Relaxed surfaces of Y4C5 (Pbam)

Miller indices refer to the conventional cell with roughly a = 6.6 Å, b = 12.0 Å, c = 3.7 Å. A slab's termination, or an adsorbate's site, needn't be the most stable one. Unless it was free, the lattice is the bulk crystal's, which may come from another functional.

A (201) slab with C2Y8 beyond the crystal's formula (42 C and 40 Y atoms), relaxed in r2SCAN:
82
Lattice="9.8703 0 0 0 11.9634 0 0 0 26.1598" pbc="T T F"
Y 1.844 8.32 7.79
Y 6.779 9.625 7.79
Y 4.752 0.411 8.297
Y 9.688 5.571 8.297
C 2.289 6.064 8.297
Y 4.656 6.359 8.327
Y 9.591 11.586 8.327
C 7.224 11.881 8.297
C 5.023 2.746 8.61
C 0.088 3.235 8.61
C 0.322 1.943 8.849
Y 7.54 2.357 8.754
Y 2.605 3.625 8.754
C 5.258 4.039 8.849
C 6.197 7.782 9.875
C 1.261 10.164 9.875
C 1.412 8.828 10.063
C 6.348 9.117 10.063
Y 8.873 8.338 10.186
Y 3.938 9.607 10.186
Y 1.99 0.518 10.644
Y 6.925 5.464 10.644
C 9.346 5.995 10.624
C 4.41 11.95 10.624
Y 1.923 6.539 10.678
Y 6.858 11.406 10.678
Y 4.864 2.332 11.157
C 2.408 2.83 11.17
C 7.343 3.152 11.17
Y 9.8 3.649 11.157
C 7.517 1.847 11.353
C 2.582 4.135 11.353
C 3.507 7.83 12.413
C 8.442 10.115 12.413
Y 6.134 8.296 12.548
Y 1.199 9.649 12.548
C 8.568 8.802 12.559
C 3.632 9.143 12.559
C 1.668 0 13.08
Y 9.109 0.508 13.074
Y 4.174 5.473 13.074
C 6.603 5.982 13.08
Y 9.033 6.49 13.086
Y 4.098 11.455 13.086
Y 2.137 2.314 13.612
C 9.574 2.82 13.6
C 4.639 3.162 13.6
Y 7.073 3.668 13.612
C 4.765 1.848 13.747
C 9.7 4.133 13.747
C 0.755 7.828 14.807
C 5.69 10.117 14.807
Y 3.407 8.314 15.003
C 5.863 8.811 14.989
C 0.928 9.134 14.989
Y 8.342 9.631 15.003
C 8.796 0.013 15.536
Y 6.349 0.558 15.482
Y 1.413 5.424 15.482
C 3.861 5.968 15.536
Y 6.282 6.499 15.516
Y 1.347 11.446 15.516
Y 9.269 2.356 15.974
Y 4.334 3.626 15.974
C 6.859 2.847 16.097
C 1.924 3.135 16.097
C 2.075 1.8 16.285
C 7.01 4.182 16.285
C 7.949 7.924 17.311
C 3.014 10.021 17.311
Y 0.731 8.339 17.406
Y 5.667 9.606 17.406
C 3.249 8.728 17.55
C 8.184 9.217 17.55
Y 3.616 0.378 17.833
Y 8.551 5.604 17.833
C 5.983 0.083 17.862
C 1.048 5.899 17.862
Y 3.519 6.392 17.863
Y 8.455 11.553 17.863
Y 6.428 2.338 18.37
Y 1.492 3.643 18.37

A (201) slab with CY4 beyond the crystal's formula (46 C and 40 Y atoms), relaxed in r2SCAN:
86
Lattice="9.8703 0 0 0 11.9634 0 0 0 26.5928" pbc="T T F"
C 1.549 8.674 7.747
C 1.533 9.979 7.815
Y 9.005 8.321 7.969
Y 3.966 9.567 7.992
Y 2.021 0.344 8.483
Y 6.956 5.547 8.498
C 9.382 6.029 8.522
Y 1.907 6.407 8.458
Y 6.848 11.554 8.533
C 4.524 11.863 8.537
C 2.304 2.771 8.787
C 7.229 3.212 8.825
Y 4.835 2.303 8.981
Y 9.712 3.623 8.978
C 7.477 1.918 9.059
C 2.597 4.01 9.116
C 3.311 7.802 9.973
C 8.404 10.149 10.114
C 8.55 8.819 10.27
C 3.65 9.057 10.332
Y 6.142 8.33 10.4
Y 1.21 9.573 10.367
C 6.584 5.991 10.826
Y 9.136 0.506 10.858
Y 4.167 5.437 10.852
Y 9.037 6.518 10.885
Y 4.123 11.38 10.895
C 1.68 11.932 10.858
Y 2.137 2.298 11.372
C 9.545 2.827 11.379
C 4.602 3.152 11.376
Y 7.046 3.636 11.359
C 4.765 1.835 11.543
C 9.716 4.129 11.565
C 0.747 7.833 12.597
C 5.734 10.118 12.654
Y 3.407 8.312 12.8
C 5.837 8.796 12.766
C 0.904 9.13 12.793
Y 8.328 9.646 12.772
C 8.805 0 13.296
Y 6.373 0.513 13.289
Y 1.433 5.473 13.306
C 3.869 5.982 13.296
Y 6.306 6.49 13.287
Y 1.366 11.45 13.303
Y 9.281 2.317 13.821
C 6.834 2.833 13.8
C 1.902 3.168 13.826
Y 4.332 3.651 13.792
C 2.004 1.846 13.939
C 6.992 4.131 13.996
C 7.893 7.835 15.028
C 2.974 10.129 15.05
Y 0.693 8.328 15.234
C 3.137 8.811 15.217
C 8.064 9.137 15.214
Y 5.602 9.665 15.221
C 6.058 0.031 15.735
Y 3.616 0.583 15.698
Y 8.572 5.445 15.708
Y 3.572 6.526 15.741
Y 8.474 11.458 15.735
C 1.155 5.972 15.767
Y 6.528 2.39 16.226
Y 1.596 3.634 16.193
C 4.089 2.906 16.261
C 9.059 3.145 16.323
C 9.205 1.815 16.478
C 4.428 4.162 16.62
C 5.142 7.953 17.476
C 0.262 10.045 17.534
Y 7.897 8.34 17.615
Y 2.904 9.66 17.612
C 0.51 8.752 17.768
C 5.435 9.193 17.806
C 3.215 0.1 18.056
Y 0.891 0.409 18.059
Y 5.832 5.556 18.135
C 8.228 5.935 18.07
Y 0.782 6.416 18.095
Y 5.718 11.62 18.109
Y 3.773 2.397 18.601
Y 8.604 3.642 18.623
C 6.206 1.984 18.778
C 6.19 3.29 18.846

A (201) slab with C4Y16 beyond the crystal's formula (44 C and 48 Y atoms), relaxed in r2SCAN:
92
Lattice="9.8703 0 0 0 11.9634 0 0 0 28.613" pbc="T T F"
Y 1.716 8.423 7.861
Y 6.652 9.522 7.861
Y 4.676 0.269 8.343
Y 9.611 5.712 8.343
C 2.229 6.086 8.31
Y 4.583 6.473 8.312
Y 9.519 11.472 8.312
C 7.164 11.859 8.31
Y 7.488 2.232 8.802
Y 2.553 3.75 8.802
C 6.009 7.829 9.757
C 1.074 10.116 9.757
Y 8.864 8.369 10.219
C 1.416 8.846 10.153
C 6.351 9.099 10.153
Y 3.929 9.577 10.219
C 9.322 6.005 10.645
C 4.387 11.94 10.645
Y 1.97 0.492 10.684
Y 6.905 5.49 10.684
Y 1.921 6.546 10.721
Y 6.857 11.399 10.721
C 2.386 2.783 11.095
C 7.322 3.198 11.095
C 7.423 1.845 11.247
Y 4.839 2.325 11.151
Y 9.774 3.656 11.151
C 2.488 4.137 11.247
C 3.538 7.829 12.493
C 8.474 10.116 12.493
Y 6.124 8.32 12.583
C 8.557 8.796 12.588
C 3.622 9.149 12.588
Y 1.188 9.625 12.583
C 1.684 0.006 13.068
Y 9.098 0.505 13.103
Y 4.163 5.477 13.103
C 6.619 5.976 13.068
Y 9.016 6.482 13.118
Y 4.081 11.463 13.118
Y 2.121 2.385 13.542
Y 7.056 3.596 13.542
C 9.529 2.838 13.579
C 4.593 3.143 13.579
C 4.85 1.876 13.869
C 9.786 4.106 13.869
C 0.687 7.858 14.744
C 5.622 10.087 14.744
C 5.879 8.82 15.034
C 0.944 9.125 15.034
Y 3.417 8.367 15.071
Y 8.352 9.578 15.071
Y 6.392 0.5 15.495
Y 1.456 5.481 15.495
C 3.854 5.988 15.545
Y 6.31 6.487 15.51
Y 1.375 11.459 15.51
C 8.789 11.957 15.545
Y 9.284 2.338 16.03
C 6.851 2.814 16.025
C 1.916 3.168 16.025
Y 4.349 3.643 16.03
C 1.999 1.848 16.12
C 6.934 4.134 16.12
C 7.985 7.826 17.366
C 3.049 10.119 17.366
Y 0.699 8.307 17.462
C 3.151 8.765 17.518
C 8.086 9.18 17.518
Y 5.634 9.638 17.462
Y 3.616 0.565 17.892
Y 8.552 5.417 17.892
Y 3.568 6.474 17.929
Y 8.503 11.472 17.929
C 6.086 0.023 17.968
C 1.151 5.959 17.968
Y 6.544 2.387 18.394
Y 1.609 3.595 18.394
C 4.122 2.864 18.46
C 9.057 3.118 18.46
C 9.399 1.847 18.856
C 4.464 4.135 18.856
Y 7.92 8.214 19.811
Y 2.984 9.731 19.811
C 3.309 0.104 20.303
Y 0.954 0.491 20.301
Y 5.889 5.49 20.301
C 8.244 5.878 20.303
Y 0.862 6.251 20.27
Y 5.797 11.694 20.27
Y 3.821 2.441 20.752
Y 8.756 3.541 20.752

A (201) slab (50 C and 40 Y atoms), relaxed in r2SCAN:
90
Lattice="9.8703 0 0 0 11.9634 0 0 0 26.5928" pbc="T T F"
C 4.257 8.717 7.689
C 9.192 9.228 7.689
C 9.177 7.937 7.782
C 4.242 10.008 7.782
Y 1.794 8.356 7.988
Y 6.729 9.59 7.988
Y 4.752 0.377 8.486
Y 9.687 5.605 8.486
Y 4.623 6.437 8.454
Y 9.558 11.508 8.454
C 2.271 6.035 8.564
C 7.206 11.91 8.564
C 5.045 2.788 8.791
C 0.11 3.194 8.791
Y 7.544 2.31 8.988
Y 2.609 3.672 8.988
C 0.381 1.937 9.079
C 5.316 4.045 9.079
C 6.047 7.814 9.967
C 1.112 10.132 9.967
C 1.453 8.877 10.327
C 6.388 9.068 10.327
Y 8.893 8.363 10.362
Y 3.958 9.582 10.362
C 9.324 6.01 10.846
C 4.389 11.936 10.846
Y 1.98 0.528 10.851
Y 6.915 5.454 10.851
Y 1.906 6.554 10.899
Y 6.842 11.391 10.899
Y 4.851 2.316 11.366
C 2.394 2.824 11.37
C 7.329 3.158 11.37
Y 9.786 3.665 11.366
C 7.521 1.854 11.571
C 2.586 4.128 11.571
C 3.542 7.816 12.652
C 8.477 10.129 12.652
Y 6.133 8.309 12.797
C 8.564 8.812 12.771
C 3.629 9.133 12.771
Y 1.198 9.637 12.797
C 1.668 0 13.296
Y 9.106 0.514 13.304
Y 4.171 5.468 13.304
C 6.603 5.982 13.296
Y 9.036 6.496 13.289
Y 4.101 11.449 13.289
Y 2.139 2.327 13.796
C 9.578 2.831 13.822
C 4.643 3.151 13.822
Y 7.074 3.655 13.796
C 4.729 1.834 13.941
C 9.665 4.148 13.941
C 0.751 7.836 15.022
C 5.686 10.11 15.022
Y 3.421 8.298 15.226
C 5.878 8.805 15.223
C 0.942 9.14 15.223
Y 8.356 9.647 15.226
C 8.818 0.028 15.747
Y 6.365 0.572 15.694
Y 1.43 5.41 15.694
C 3.883 5.954 15.747
Y 6.291 6.509 15.742
Y 1.356 11.436 15.742
Y 9.249 2.382 16.23
Y 4.313 3.6 16.23
C 6.819 2.895 16.266
C 1.883 3.086 16.266
C 2.225 1.832 16.626
C 7.16 4.15 16.626
C 7.891 7.918 17.514
C 2.956 10.027 17.514
Y 0.727 8.292 17.604
Y 5.663 9.653 17.604
C 3.227 8.77 17.802
C 8.162 9.175 17.802
C 6.001 0.054 18.029
C 1.066 5.928 18.029
Y 3.648 0.455 18.138
Y 8.584 5.527 18.138
Y 3.52 6.358 18.107
Y 8.455 11.587 18.107
Y 6.477 2.374 18.605
Y 1.542 3.608 18.605
C 8.965 1.955 18.811
C 4.03 4.027 18.811
C 4.015 2.736 18.903
C 8.95 3.246 18.903

A (201) slab with C4Y8 beyond the crystal's formula (44 C and 40 Y atoms), relaxed in r2SCAN:
84
Lattice="9.8703 0 0 0 11.9634 0 0 0 26.2044" pbc="T T F"
Y 9.126 8.531 7.747
C 1.534 8.964 7.843
Y 3.831 9.545 7.818
Y 1.904 6.651 8.246
Y 6.738 11.631 8.189
Y 1.974 0.402 8.294
Y 6.976 5.654 8.291
C 4.376 11.917 8.316
C 9.383 6.192 8.382
C 2.258 2.818 8.577
C 7.208 3.297 8.567
C 7.384 1.989 8.722
Y 4.767 2.388 8.745
Y 9.733 3.745 8.778
C 2.561 4.073 8.868
C 8.074 10.149 9.587
C 3.546 7.849 10.004
Y 6.118 8.438 10.242
C 8.618 9.089 10.198
C 3.695 9.175 10.192
Y 1.284 9.558 10.174
Y 9.093 0.515 10.642
Y 4.162 5.504 10.627
C 6.646 6.078 10.609
C 1.619 11.95 10.617
Y 9.067 6.588 10.731
Y 4.126 11.461 10.686
Y 2.096 2.342 11.139
C 9.511 2.819 11.11
C 4.605 3.199 11.15
Y 7.056 3.699 11.116
C 4.766 1.889 11.336
C 9.675 4.143 11.304
C 0.798 7.792 12.504
C 5.682 10.135 12.457
Y 3.41 8.302 12.628
C 5.863 8.83 12.636
C 0.895 9.1 12.611
Y 8.333 9.608 12.683
C 8.805 0 13.102
Y 6.377 0.52 13.115
Y 1.44 5.448 13.113
C 3.869 5.982 13.102
Y 6.298 6.515 13.092
Y 1.362 11.443 13.089
Y 9.276 2.355 13.521
C 6.844 2.863 13.593
C 1.876 3.134 13.568
Y 4.328 3.661 13.577
C 2.057 1.828 13.748
C 6.941 4.172 13.701
C 7.934 7.82 14.9
C 2.973 10.074 14.868
Y 0.683 8.265 15.088
C 3.134 8.764 15.054
C 8.099 9.144 15.094
Y 5.642 9.622 15.065
Y 3.613 0.502 15.518
Y 8.542 5.376 15.474
C 6.12 0.013 15.588
C 1.093 5.886 15.596
Y 3.577 6.459 15.578
Y 8.516 11.449 15.562
Y 6.455 2.405 16.03
C 4.044 2.788 16.013
C 8.991 2.874 16.007
Y 1.621 3.525 15.963
C 4.193 4.114 16.201
C 9.535 1.814 16.617
C 5.178 7.89 17.336
Y 7.876 8.218 17.426
Y 2.971 9.575 17.459
C 0.355 9.975 17.483
C 0.531 8.667 17.638
C 5.481 9.145 17.627
C 8.226 5.771 17.823
C 3.363 0.047 17.888
Y 0.763 6.31 17.914
Y 5.765 11.561 17.911
Y 1 0.333 18.015
Y 5.835 5.313 17.958
Y 3.908 2.418 18.386
C 6.205 2.999 18.362
Y 8.484 3.432 18.457

A (201) slab with CY6 beyond the crystal's formula (46 C and 42 Y atoms), relaxed in r2SCAN:
88
Lattice="9.8703 0 0 0 11.9634 0 0 0 29.9538" pbc="T T F"
Y 9.351 5.605 7.805
C 1.577 8.685 9.456
C 1.537 9.996 9.519
Y 9.012 8.505 9.631
Y 3.97 9.599 9.662
C 9.373 5.991 9.947
Y 1.965 6.426 10.094
Y 2.008 0.361 10.173
Y 6.865 5.523 10.177
Y 6.851 11.602 10.215
C 4.523 11.89 10.232
C 2.305 2.788 10.523
C 7.208 3.198 10.52
Y 9.683 3.557 10.614
Y 4.809 2.327 10.686
C 7.509 1.936 10.859
C 2.613 4.022 10.858
C 3.363 7.809 11.661
C 8.368 10.148 11.748
C 8.559 8.823 11.956
C 3.66 9.074 12.007
Y 6.151 8.342 12.068
Y 1.221 9.562 12.054
Y 4.163 5.447 12.545
C 6.599 6.005 12.505
Y 9.053 6.527 12.495
C 1.674 11.939 12.546
Y 9.13 0.511 12.553
Y 4.113 11.392 12.583
Y 7.061 3.655 13.047
Y 2.124 2.298 13.069
C 9.557 2.841 13.065
C 4.612 3.158 13.075
C 4.749 1.84 13.232
C 9.681 4.161 13.164
C 0.74 7.826 14.255
C 5.731 10.128 14.311
C 5.845 8.806 14.438
Y 8.33 9.64 14.442
Y 3.412 8.308 14.472
C 0.907 9.12 14.471
C 8.805 0 14.977
Y 6.368 0.523 14.965
Y 1.416 5.459 14.982
C 3.869 5.982 14.977
Y 6.323 6.504 14.971
Y 1.37 11.441 14.989
Y 9.279 2.324 15.512
C 6.832 2.843 15.483
C 1.894 3.158 15.516
Y 4.327 3.655 15.482
C 2.008 1.835 15.643
C 6.999 4.137 15.699
C 2.99 10.123 16.722
C 7.929 7.802 16.79
Y 0.677 8.308 16.907
C 3.126 8.805 16.878
C 8.052 9.122 16.889
Y 5.614 9.665 16.885
C 6.065 0.025 17.408
Y 3.626 0.571 17.371
C 1.14 5.958 17.448
Y 3.576 6.517 17.409
Y 8.479 11.453 17.401
Y 8.557 5.436 17.459
Y 6.518 2.401 17.9
C 4.078 2.89 17.946
Y 1.588 3.622 17.885
C 9.05 3.141 17.998
C 9.241 1.815 18.206
C 4.376 4.154 18.293
C 5.126 7.942 19.096
C 0.23 10.028 19.094
Y 7.926 8.406 19.339
Y 2.93 9.637 19.268
C 0.531 8.765 19.434
C 5.434 9.175 19.431
C 3.216 0.073 19.722
Y 0.888 0.362 19.739
Y 0.874 6.44 19.777
Y 5.731 11.603 19.781
Y 5.774 5.537 19.86
C 8.236 5.972 20.007
Y 3.769 2.364 20.292
Y 8.597 3.459 20.323
C 6.202 1.968 20.435
C 6.162 3.278 20.498
Y 8.258 6.359 22.149
